Relaxed structures from a DFT study of one Hf atom on free-standing pristine monolayer 1H-MoS2

They can include metastable forms and reference structures, such as a clean host or a free molecule. Learned potentials proposed many of the starting structures, and made any amorphous part.

A slab (HfMo27S54, net moment 2 μB), relaxed in r2SCAN+rVV10:
82
Lattice="14.2758 8.2421 0 -14.2758 8.2421 0 0 0 17" pbc="T T F"
S 1.56 0.901 5.693
S 3.157 3.62 5.749
S -0.024 3.709 5.706
S 12.646 9.136 5.749
S -9.562 9.167 5.749
S -0.042 14.627 5.749
S 3.199 14.611 5.706
S -3.196 3.653 5.776
S 6.323 3.651 5.779
S -7.935 6.399 5.764
S -4.774 6.404 5.78
S -1.61 6.413 5.775
S 1.573 6.413 5.764
S 4.741 6.392 5.778
S 7.913 6.4 5.789
S 11.084 6.4 5.781
S 3.159 9.149 5.78
S 6.328 9.142 5.788
S -6.37 9.153 5.778
S -3.195 9.152 5.788
S -0.02 9.152 5.781
S 9.5 9.156 5.787
S -4.777 11.896 5.789
S -1.597 11.893 5.787
S 1.565 11.89 5.776
S 4.748 11.884 5.775
S 7.915 11.892 5.781
Mo 0 1.882 7.21
Mo -12.646 7.303 7.21
Mo 3.08 1.779 7.297
Mo 4.725 4.55 7.324
Mo -4.776 4.573 7.336
Mo -1.597 4.572 7.318
Mo 1.565 4.559 7.298
Mo 7.907 4.566 7.342
Mo -9.546 7.319 7.298
Mo -6.365 7.319 7.331
Mo -3.19 7.318 7.34
Mo -0.017 7.316 7.329
Mo 3.155 7.313 7.331
Mo 6.322 7.309 7.342
Mo 9.503 7.32 7.342
Mo 12.68 7.321 7.316
Mo -7.973 10.06 7.325
Mo -4.785 10.064 7.342
Mo -1.605 10.063 7.344
Mo 1.571 10.062 7.337
Mo 4.742 10.063 7.34
Mo 7.912 10.064 7.344
Mo 11.088 10.08 7.336
Mo -3.186 12.813 7.342
Mo -0.002 12.806 7.336
Mo 3.161 12.816 7.318
Mo 6.326 12.812 7.329
S -1.553 0.927 8.887
S 0.026 3.618 8.86
S 3.107 3.595 8.858
S 6.307 3.642 8.889
S -3.182 3.669 8.886
S -7.964 6.413 8.873
S -4.782 6.405 8.892
S -1.596 6.392 8.888
S 1.571 6.382 8.873
S 4.728 6.379 8.89
S 7.912 6.398 8.898
S 11.1 6.409 8.887
S -11.13 6.457 8.86
S -9.61 9.136 8.859
S -6.388 9.148 8.89
S -3.196 9.147 8.899
S -0.014 9.141 8.893
S 3.155 9.142 8.892
S 6.323 9.144 8.899
S 9.504 9.155 8.895
S -4.779 11.896 8.898
S -1.596 11.896 8.895
S 1.586 11.895 8.887
S 4.737 11.907 8.888
S 7.909 11.902 8.893
S 0.026 14.676 8.887
Hf 0.915 0.529 9.55
S 2.093 1.213 11.307

A slab (HfMo27S54, net moment 2 μB), relaxed in r2SCAN+rVV10:
82
Lattice="14.2758 8.2421 0 -14.2758 8.2421 0 0 0 17" pbc="T T F"
S -3.183 3.663 6.13
S 3.165 3.659 6.149
S 6.337 3.666 6.135
S -7.939 6.412 6.125
S -4.766 6.41 6.124
S -1.592 6.414 6.126
S 1.584 6.404 6.139
S 4.757 6.403 6.135
S 7.936 6.414 6.133
S 11.107 6.413 6.132
S -9.526 9.161 6.139
S -6.352 9.16 6.124
S -3.179 9.159 6.12
S -0.003 9.15 6.124
S 3.172 9.152 6.124
S 6.346 9.153 6.126
S 9.524 9.162 6.135
S -4.764 11.908 6.125
S -1.591 11.902 6.123
S 1.583 11.898 6.121
S 4.758 11.899 6.12
S 7.928 11.903 6.126
S -0.006 14.64 6.123
S 3.173 14.645 6.123
S -1.571 0.924 6.17
S -0.007 3.668 6.162
S -12.692 9.15 6.161
Mo -3.184 1.855 7.698
Mo 0.026 1.851 7.701
Mo -4.769 4.583 7.686
Mo -1.615 4.594 7.689
Mo 1.588 4.588 7.713
Mo 4.757 4.579 7.699
Mo 7.93 4.58 7.686
Mo -9.521 7.323 7.688
Mo -6.351 7.327 7.68
Mo -3.182 7.332 7.68
Mo -0.005 7.327 7.689
Mo 3.173 7.329 7.688
Mo 6.345 7.326 7.687
Mo 9.522 7.329 7.692
Mo -11.099 10.074 7.712
Mo -7.93 10.074 7.688
Mo -4.763 10.075 7.679
Mo -1.591 10.071 7.678
Mo 1.584 10.069 7.679
Mo 4.758 10.07 7.68
Mo 7.927 10.073 7.685
Mo -3.176 12.817 7.683
Mo -0.002 12.809 7.682
Mo 3.173 12.811 7.678
Mo 6.34 12.819 7.679
Mo -1.57 15.542 7.691
Mo 1.578 15.532 7.681
S -7.934 6.407 9.238
S -4.768 6.417 9.238
S -1.602 6.43 9.245
S 4.761 6.416 9.247
S 7.932 6.411 9.243
S -6.343 9.156 9.239
S -3.178 9.161 9.236
S -0.005 9.16 9.238
S 3.172 9.162 9.239
S 6.341 9.158 9.24
S 9.507 9.162 9.248
S -7.926 11.905 9.247
S -4.761 11.902 9.24
S -1.591 11.895 9.237
S 1.586 11.895 9.236
S 4.758 11.9 9.236
S 7.92 11.907 9.24
S -3.172 14.641 9.246
S 3.176 14.632 9.242
S -1.583 0.914 9.296
S -3.192 3.68 9.258
S 3.178 3.668 9.27
S 1.589 6.434 9.253
S -12.649 9.11 9.34
S -9.5 9.151 9.252
S 0.003 14.625 9.254
S -0.018 3.746 9.362
Hf 0.057 1.878 10.88

A slab (HfMo27S54, net moment 2 μB), relaxed in r2SCAN+rVV10:
82
Lattice="14.2758 8.2421 0 -14.2758 8.2421 0 0 0 17" pbc="T T F"
S -3.186 3.655 6.136
S -7.958 6.403 6.135
S -4.785 6.403 6.134
S -1.605 6.392 6.136
S 1.567 6.392 6.14
S 4.744 6.405 6.124
S 7.917 6.401 6.122
S 11.09 6.402 6.125
S -6.371 9.15 6.133
S -3.194 9.142 6.126
S -0.02 9.141 6.125
S 3.154 9.14 6.126
S 12.675 9.149 6.14
S 6.329 9.15 6.121
S 9.502 9.15 6.125
S -7.938 11.896 6.124
S -4.775 11.892 6.123
S -1.606 11.888 6.121
S 1.569 11.888 6.123
S 4.741 11.892 6.125
S 7.914 11.898 6.126
S -0.022 14.635 6.126
S 3.157 14.632 6.128
S -0.013 3.648 6.151
S 3.159 3.656 6.161
S -12.711 9.139 6.161
S -9.554 9.157 6.171
Mo -0.028 1.818 7.714
Mo 3.121 1.837 7.701
Mo -4.779 4.569 7.688
Mo -1.606 4.567 7.701
Mo 1.564 4.574 7.714
Mo 4.772 4.581 7.682
Mo 7.921 4.573 7.683
Mo -9.554 7.293 7.696
Mo -6.371 7.319 7.692
Mo -3.194 7.315 7.688
Mo -0.022 7.318 7.689
Mo 3.156 7.315 7.689
Mo 6.332 7.322 7.679
Mo 9.501 7.317 7.68
Mo -7.938 10.09 7.692
Mo -4.775 10.062 7.684
Mo -1.606 10.059 7.68
Mo 1.567 10.058 7.68
Mo 4.742 10.06 7.679
Mo 7.913 10.064 7.68
Mo 11.08 10.063 7.689
Mo -3.189 12.808 7.679
Mo -0.022 12.8 7.679
Mo 3.153 12.799 7.685
Mo 6.326 12.807 7.685
Mo 1.569 15.523 7.686
Mo -1.605 15.554 7.689
S -3.199 3.652 9.248
S -7.952 6.39 9.248
S -4.781 6.401 9.244
S -1.609 6.405 9.248
S 4.754 6.415 9.243
S 7.919 6.406 9.237
S -3.19 9.147 9.241
S 3.156 9.148 9.239
S 6.329 9.15 9.236
S 9.493 9.145 9.24
S -6.357 9.153 9.246
S -0.02 9.151 9.24
S -4.769 11.896 9.238
S -1.607 11.889 9.236
S 1.564 11.884 9.238
S 4.742 11.885 9.239
S 7.912 11.892 9.241
S -3.193 14.637 9.239
S -0.028 14.619 9.244
S -0.026 3.655 9.271
S 3.174 3.719 9.345
S 6.346 3.67 9.255
S 1.563 6.42 9.253
S 12.648 9.138 9.254
S -9.541 9.15 9.295
S 3.147 14.616 9.257
S -12.767 9.091 9.355
Hf 3.081 1.856 10.879

A slab (HfMo27S54), relaxed in r2SCAN+rVV10:
82
Lattice="14.2758 8.2421 0 -14.2758 8.2421 0 0 0 17" pbc="T T F"
S -1.589 0.949 5.747
S 1.587 0.949 5.747
S -11.053 6.393 5.704
S 11.051 6.393 5.705
S -1.558 11.925 5.748
S 1.556 11.925 5.747
S -0.001 14.668 5.691
S -6.341 3.668 5.78
S -3.179 3.663 5.786
S -0.001 3.67 5.78
S 3.177 3.663 5.786
S 6.339 3.668 5.78
S -7.918 6.415 5.773
S -4.753 6.417 5.786
S -1.586 6.416 5.787
S 1.584 6.416 5.787
S 4.752 6.417 5.786
S 7.916 6.415 5.773
S -9.515 9.168 5.774
S -6.344 9.159 5.779
S -3.165 9.167 5.777
S -0.001 9.168 5.777
S 3.164 9.167 5.777
S 6.342 9.159 5.779
S 9.513 9.168 5.774
S -4.768 11.899 5.762
S 4.766 11.899 5.762
Mo -1.631 15.528 7.208
Mo 1.629 15.526 7.208
Mo -0.001 1.827 7.315
Mo -7.933 4.584 7.328
Mo -4.76 4.585 7.343
Mo -1.588 4.579 7.341
Mo 1.586 4.579 7.341
Mo 4.758 4.584 7.343
Mo 7.931 4.584 7.328
Mo -9.519 7.324 7.316
Mo -6.344 7.331 7.339
Mo -3.169 7.339 7.341
Mo -0.001 7.338 7.34
Mo 3.167 7.339 7.341
Mo 6.342 7.33 7.338
Mo 9.516 7.324 7.316
Mo -11.092 10.068 7.335
Mo -7.929 10.077 7.335
Mo -4.756 10.08 7.33
Mo -1.578 10.102 7.323
Mo 1.576 10.102 7.323
Mo 4.754 10.08 7.329
Mo 7.927 10.077 7.335
Mo 11.09 10.068 7.335
Mo -3.166 12.834 7.296
Mo 3.164 12.834 7.296
Mo 0 12.912 7.295
S -6.354 3.668 8.892
S -3.177 3.66 8.894
S -0.001 3.651 8.886
S 3.175 3.66 8.894
S 6.352 3.668 8.892
S -7.943 6.413 8.887
S -4.757 6.421 8.897
S -1.585 6.418 8.897
S 1.583 6.418 8.897
S 4.755 6.421 8.897
S 7.941 6.413 8.887
S -12.697 9.108 8.885
S -9.508 9.148 8.885
S 9.506 9.148 8.885
S 12.696 9.108 8.885
S -6.339 9.165 8.891
S -3.161 9.185 8.889
S -0.001 9.187 8.888
S 3.159 9.185 8.889
S 6.338 9.165 8.891
S -4.742 11.917 8.872
S 4.74 11.917 8.871
S -1.56 11.982 8.857
S 1.559 11.982 8.857
S -3.122 14.637 8.858
S 3.12 14.637 8.858
Hf 0 15.411 9.548
S -0.004 14.054 11.309

A slab (HfMo27S54), relaxed in r2SCAN+rVV10:
82
Lattice="14.2758 8.2421 0 -14.2758 8.2421 0 0 0 17" pbc="T T F"
S 1.553 0.932 5.747
S -0.003 3.628 5.746
S -3.184 3.716 5.703
S 11.074 6.392 5.746
S 9.487 9.143 5.746
S 12.676 9.151 5.69
S 0.04 14.617 5.704
S 3.163 3.658 5.777
S 6.338 3.662 5.787
S -11.095 6.406 5.761
S -7.934 6.412 5.778
S -4.77 6.421 5.772
S -1.587 6.421 5.761
S 1.581 6.399 5.776
S 4.753 6.407 5.787
S 7.924 6.408 5.779
S 3.169 9.15 5.785
S -9.53 9.16 5.776
S -6.355 9.16 5.786
S -3.18 9.16 5.779
S -0.001 9.156 5.778
S 6.341 9.163 5.785
S -4.757 11.901 5.785
S -1.595 11.898 5.773
S 1.589 11.891 5.772
S 4.756 11.899 5.779
S 7.919 11.903 5.773
Mo -3.159 1.891 7.207
Mo -1.53 15.551 7.207
Mo -0.08 1.787 7.294
Mo 3.142 1.826 7.322
Mo -4.757 4.58 7.315
Mo -1.595 4.566 7.295
Mo 1.565 4.557 7.322
Mo 4.747 4.573 7.34
Mo 7.93 4.579 7.34
Mo -9.525 7.327 7.329
Mo -6.35 7.326 7.338
Mo -3.177 7.324 7.327
Mo -0.005 7.32 7.329
Mo 3.163 7.316 7.34
Mo 6.344 7.327 7.34
Mo 9.521 7.329 7.314
Mo -7.945 10.072 7.34
Mo -4.765 10.071 7.342
Mo -1.588 10.07 7.334
Mo 1.582 10.071 7.338
Mo 4.753 10.071 7.342
Mo 7.929 10.088 7.334
Mo -3.162 12.814 7.334
Mo 0.001 12.823 7.315
Mo 3.167 12.82 7.327
Mo 6.34 12.822 7.334
Mo 1.57 15.569 7.295
S 1.505 0.901 8.856
S -3.134 3.627 8.858
S -0.054 3.602 8.856
S 3.146 3.649 8.887
S -6.342 3.677 8.884
S 6.336 3.661 8.896
S -7.942 6.413 8.89
S -4.756 6.4 8.886
S -1.588 6.389 8.871
S 1.568 6.387 8.888
S 4.752 6.406 8.896
S 7.94 6.417 8.885
S 11.142 6.442 8.884
S -3.174 9.149 8.891
S -0.004 9.149 8.89
S -9.548 9.155 8.888
S -6.356 9.155 8.896
S 3.164 9.151 8.896
S 6.344 9.163 8.893
S 9.563 9.177 8.884
S -4.755 11.904 8.893
S -1.573 11.902 8.884
S 1.578 11.914 8.886
S 4.749 11.91 8.891
S -0.014 14.705 8.857
S 3.152 14.663 8.871
Hf 12.032 8.78 9.547
S -1.069 1.211 11.31

A slab (HfMo27S54), relaxed in r2SCAN+rVV10:
82
Lattice="14.2758 8.2421 0 -14.2758 8.2421 0 0 0 17" pbc="T T F"
S -1.598 0.97 5.704
S 11.073 6.396 5.747
S -12.693 9.124 5.747
S -1.615 11.887 5.747
S 1.626 11.87 5.704
S -0.014 14.645 5.69
S 3.14 14.669 5.747
S -6.348 3.665 5.779
S -3.185 3.674 5.773
S -0.001 3.674 5.762
S 3.167 3.652 5.777
S 6.339 3.66 5.788
S -7.944 6.413 5.777
S -4.769 6.413 5.787
S -1.594 6.413 5.78
S 1.585 6.409 5.779
S 4.755 6.402 5.787
S 7.927 6.416 5.786
S -0.009 9.15 5.774
S 3.175 9.143 5.773
S -9.527 9.153 5.778
S -6.351 9.156 5.788
S -3.171 9.153 5.786
S 6.342 9.152 5.78
S 9.505 9.156 5.774
S -4.766 11.902 5.78
S 4.767 11.901 5.762
Mo 12.703 7.386 7.207
Mo 0.056 12.804 7.207
Mo -3.171 1.833 7.316
Mo -0.009 1.819 7.296
Mo -4.764 4.579 7.339
Mo -1.591 4.576 7.328
Mo 1.581 4.573 7.33
Mo 4.749 4.569 7.341
Mo 7.93 4.58 7.341
Mo -9.548 7.32 7.323
Mo -6.359 7.324 7.341
Mo -3.179 7.324 7.343
Mo -0.002 7.322 7.335
Mo 3.168 7.323 7.339
Mo 6.339 7.324 7.343
Mo 9.515 7.341 7.335
Mo -11.125 10.052 7.324
Mo -7.942 10.068 7.341
Mo -4.759 10.074 7.341
Mo -1.576 10.067 7.335
Mo 1.587 10.075 7.315
Mo 4.753 10.072 7.328
Mo 7.925 10.075 7.335
Mo -3.169 12.824 7.314
Mo 3.156 12.821 7.295
Mo 6.336 12.822 7.33
Mo 1.506 15.524 7.294
S -0.002 3.642 8.872
S 3.153 3.639 8.889
S -3.17 3.653 8.887
S 6.338 3.658 8.897
S -7.962 6.408 8.889
S -4.77 6.408 8.898
S -1.588 6.402 8.892
S 1.582 6.402 8.891
S 4.75 6.403 8.897
S 7.931 6.415 8.893
S -12.744 9.096 8.857
S -9.543 9.144 8.888
S 12.727 9.121 8.858
S -6.353 9.156 8.897
S -3.169 9.157 8.894
S 0.013 9.155 8.885
S 3.164 9.167 8.887
S 6.335 9.162 8.892
S 9.52 9.172 8.885
S -4.749 11.912 8.885
S -1.547 11.939 8.885
S 4.738 11.915 8.871
S 7.92 11.907 8.891
S 1.573 11.957 8.857
S 3.09 14.638 8.856
S -3.126 14.672 8.884
Hf -0.657 14.277 9.548
S 0.519 14.95 11.31

A slab (HfMo27S54, net moment 2 μB), relaxed in r2SCAN+rVV10:
82
Lattice="14.2758 8.2421 0 -14.2758 8.2421 0 0 0 17" pbc="T T F"
S -3.234 13.988 6.038
Mo 11.145 7.443 7.291
S 9.538 9.226 7.613
S -1.567 0.97 7.656
S -6.335 3.676 7.701
S -3.152 3.692 7.694
S 0.04 3.687 7.704
S 3.198 3.671 7.706
S -11.067 6.409 7.722
S -7.905 6.416 7.701
S -4.736 6.421 7.697
S -1.558 6.422 7.703
S 1.611 6.43 7.704
S 4.778 6.416 7.705
S 7.946 6.416 7.723
S -12.649 9.147 7.729
S -9.494 9.161 7.708
S -6.326 9.161 7.694
S -3.146 9.163 7.698
S 0.026 9.171 7.713
S 3.194 9.165 7.712
S 6.344 9.16 7.707
S -7.915 11.907 7.699
S -4.751 11.903 7.699
S -1.537 11.921 7.726
S 1.617 11.901 7.73
S 4.777 11.91 7.713
S 0.058 14.62 7.751
Mo -3.155 12.859 9.223
Mo -3.176 1.886 9.265
Mo 0.046 1.867 9.269
Mo -7.907 4.586 9.262
Mo -4.74 4.591 9.252
Mo -1.561 4.59 9.258
Mo 1.616 4.601 9.26
Mo 4.78 4.585 9.261
Mo -12.617 7.323 9.302
Mo -9.475 7.328 9.266
Mo -6.319 7.333 9.255
Mo -3.15 7.334 9.256
Mo 0.023 7.338 9.264
Mo 3.195 7.333 9.264
Mo 6.351 7.331 9.272
Mo 9.493 7.362 9.301
Mo -11.073 10.084 9.267
Mo -7.906 10.078 9.256
Mo -4.739 10.071 9.251
Mo -1.571 10.079 9.266
Mo 1.619 10.07 9.277
Mo 4.78 10.078 9.27
Mo 7.934 10.078 9.254
Mo -6.326 12.822 9.253
Mo 0.041 12.788 9.307
Mo 3.209 12.82 9.282
Hf -1.522 15.545 9.477
S 1.618 0.934 10.826
S -6.328 3.662 10.813
S -3.16 3.699 10.819
S 0.039 3.689 10.822
S 3.198 3.676 10.82
S -11.029 6.411 10.841
S -7.892 6.416 10.821
S -4.736 6.419 10.812
S -1.565 6.42 10.815
S 1.609 6.425 10.822
S 4.77 6.41 10.824
S 7.906 6.385 10.841
S -9.484 9.167 10.82
S -6.319 9.165 10.812
S -3.158 9.162 10.815
S 0.014 9.165 10.826
S 3.202 9.155 10.831
S 6.368 9.168 10.824
S 9.525 9.196 10.819
S -7.906 11.905 10.813
S -4.714 11.916 10.786
S -1.612 11.92 10.809
S 1.635 11.878 10.848
S 4.796 11.907 10.831
S -1.571 1.063 10.904
S 10.993 6.361 10.902
S 0.169 14.583 10.962

A slab (HfMo27S54), relaxed in r2SCAN+rVV10:
82
Lattice="14.2758 8.2421 0 -14.2758 8.2421 0 0 0 17" pbc="T T F"
Hf -0.269 1.677 6.355
S 12.073 8.803 6.845
S -3.197 3.706 7.366
S 0.043 3.835 7.36
S -12.52 9.111 7.36
S 9.359 9.135 7.411
S -3.272 14.529 7.411
S 0.024 14.611 7.366
S 3.211 3.686 7.518
S -11.045 6.381 7.452
S -7.921 6.417 7.488
S -4.769 6.439 7.462
S 4.755 6.413 7.531
S 7.878 6.381 7.487
S -1.583 6.477 7.452
S 1.624 6.451 7.514
S 6.304 9.145 7.5
S -9.464 9.171 7.514
S -6.339 9.162 7.511
S -3.181 9.173 7.487
S 0.01 9.165 7.488
S 3.178 9.162 7.511
S -7.931 11.902 7.531
S -4.791 11.877 7.5
S -1.601 11.876 7.456
S 1.605 11.883 7.462
S 4.767 11.892 7.487
S 7.898 11.908 7.456
Mo 11.055 10.062 8.833
Mo -1.621 15.533 8.834
Mo 0.216 1.957 8.999
Mo -7.93 4.583 9.038
Mo -4.763 4.578 8.977
Mo -1.605 4.612 8.957
Mo -9.502 7.324 9.045
Mo -3.173 7.336 9.025
Mo 0.004 7.342 9.045
Mo 9.489 7.311 8.985
Mo -1.583 10.074 9.038
Mo 7.9 10.079 9.025
Mo -3.184 12.793 9.024
Mo -0.003 12.819 8.977
Mo 3.18 12.817 9.025
Mo 1.605 15.537 8.957
Mo 1.619 4.625 9.072
Mo 4.771 4.587 9.089
Mo -6.338 7.324 9.05
Mo 6.34 7.328 9.073
Mo 3.182 7.353 9.086
Mo -11.048 10.08 9.072
Mo -7.904 10.07 9.086
Mo -4.755 10.067 9.066
Mo 1.587 10.082 9.05
Mo 4.754 10.081 9.066
Mo -6.346 12.817 9.073
S -1.53 0.949 10.28
S -3.159 3.603 10.463
S 11.146 6.447 10.499
S 9.569 9.178 10.499
S -0.046 14.696 10.463
S -6.321 3.672 10.574
S -0.031 3.724 10.565
S 3.18 3.668 10.638
S -7.926 6.404 10.605
S -4.742 6.379 10.575
S -1.599 6.392 10.566
S 1.582 6.442 10.631
S 4.766 6.423 10.645
S 7.957 6.426 10.608
S -12.653 9.102 10.565
S -9.493 9.14 10.631
S -6.322 9.138 10.632
S -3.157 9.149 10.604
S -0.004 9.167 10.605
S 3.166 9.189 10.632
S 6.354 9.172 10.62
S -7.917 11.906 10.645
S -4.742 11.907 10.619
S -1.567 11.923 10.574
S 1.566 11.937 10.575
S 4.758 11.924 10.604
S 3.149 14.652 10.566

A slab (HfMo27S54, net moment 2 μB), relaxed in r2SCAN+rVV10:
82
Lattice="14.2758 8.2421 0 -14.2758 8.2421 0 0 0 17" pbc="T T F"
S 11.041 6.384 5.709
S 3.212 14.626 5.708
S -0.012 14.659 5.696
S -1.6 0.941 5.751
S 1.576 0.94 5.751
S -3.19 3.655 5.789
S -0.012 3.661 5.784
S 3.166 3.655 5.789
S 6.328 3.66 5.783
S -7.928 6.406 5.776
S -4.764 6.409 5.79
S -1.597 6.408 5.791
S 1.573 6.408 5.791
S 4.741 6.409 5.789
S 7.905 6.406 5.776
S -9.526 9.16 5.778
S -6.355 9.151 5.782
S -3.176 9.159 5.78
S -0.012 9.16 5.781
S 3.153 9.159 5.78
S 6.331 9.151 5.782
S 9.502 9.16 5.778
S -4.778 11.891 5.766
S -1.568 11.917 5.752
S 1.545 11.917 5.752
S 4.755 11.891 5.766
S 7.924 11.902 5.783
Mo -1.641 15.52 7.212
Mo 1.618 15.518 7.212
Mo -0.012 1.818 7.318
Mo -4.77 4.576 7.346
Mo -1.598 4.57 7.344
Mo 1.575 4.57 7.344
Mo 4.747 4.576 7.346
Mo 7.92 4.575 7.331
Mo -9.529 7.315 7.319
Mo -6.355 7.322 7.342
Mo -3.179 7.33 7.344
Mo -0.012 7.329 7.344
Mo 3.156 7.33 7.344
Mo 6.331 7.322 7.342
Mo 9.505 7.315 7.319
Mo -11.103 10.06 7.338
Mo -7.94 10.068 7.338
Mo -4.767 10.071 7.333
Mo -1.589 10.093 7.327
Mo 1.565 10.093 7.327
Mo 4.743 10.071 7.333
Mo 7.916 10.068 7.338
Mo 11.079 10.059 7.339
Mo -3.177 12.826 7.3
Mo 3.153 12.826 7.3
Mo 6.332 12.817 7.331
Mo -0.011 12.904 7.3
S -0.012 3.643 8.889
S -3.188 3.652 8.897
S 3.164 3.652 8.897
S 6.341 3.66 8.895
S -7.954 6.404 8.89
S -4.768 6.412 8.901
S -1.596 6.409 8.9
S 1.573 6.409 8.9
S 4.744 6.412 8.9
S 7.93 6.404 8.89
S -12.708 9.1 8.888
S -9.519 9.139 8.888
S 9.495 9.139 8.888
S 12.685 9.1 8.889
S -6.35 9.157 8.894
S -3.172 9.177 8.892
S -0.012 9.178 8.892
S 3.149 9.176 8.892
S 6.327 9.157 8.894
S -4.753 11.909 8.875
S 4.729 11.908 8.875
S 7.911 11.902 8.895
S -1.571 11.973 8.861
S 1.548 11.973 8.861
S -3.133 14.629 8.862
S 3.109 14.629 8.862
Hf -0.01 15.405 9.552
S -0.018 14.036 11.304
